Computed properties of PdAu2In6 (Immm)

The starting structure is a guess, made by putting other elements into another crystal's structure, and relaxing or resizing it with learned potentials.

How was it computed?
We optimised the atoms and lattice with plane-wave r2SCAN in VASP, keeping the symmetry. For comparison we relaxed it with PBEsol (VASP) and the machine-learned potential PET-MAD-S 1.6.

Computing times, on virtual CPUs of a shared Intel Xeon server
Method | k-points | One run
r2SCAN (VASP) | 7×7×7 | 4.2 min on 4 CPUs
PBEsol (VASP) | 7×7×7 | 3.6 min on 2 CPUs
PET-MAD-S 1.6 | n/a | under 1 s on 1 CPU
One run is the wall time to compute the 9-atom cell from scratch, at fixed geometry with those k-points, plus any analysis of its bands, orbitals and charges, which differs between methods.

The density of states is a broadened average over interpolated bands, and can be 20% or more from the value at the Fermi level itself.

Where are the atoms?
The crystal is orthorhombic, Immm (No. 71), with a = 4.622 Å, b = 6.504 Å, c = 13.789 Å. Its sites are Pd 2a (0, 0, 0); In 4h (1/2, 0.240, 0), 8l (0, 0.247, 0.1630); Au 4i (0, 0, 0.3335).

What does the calculation predict?
Formation energy (eV/atom): r2SCAN gives −0.375, PBEsol gives −0.311, PET-MAD-S 1.6 gives −0.362
Volume per atom (Å³): r2SCAN gives 23.03, PBEsol gives 22.60, PET-MAD-S 1.6 gives 23.11
Bulk modulus (GPa): PBEsol gives 78, PET-MAD-S 1.6 gives 68
Density of states at E_F (states/eV per atom): r2SCAN gives 0.30, PBEsol gives 0.32
Shear modulus (GPa): PBEsol gives 29, PET-MAD-S 1.6 gives 17
Debye temperature from elasticity (K): PBEsol gives 205, PET-MAD-S 1.6 gives 156
Highest phonon at Γ (cm⁻¹): PBEsol gives 169, PET-MAD-S 1.6 gives 150

It has no band gap in r2SCAN.

What is known of its stability?
At 0 K, PBEsol finds no imaginary vibration at the zone centre.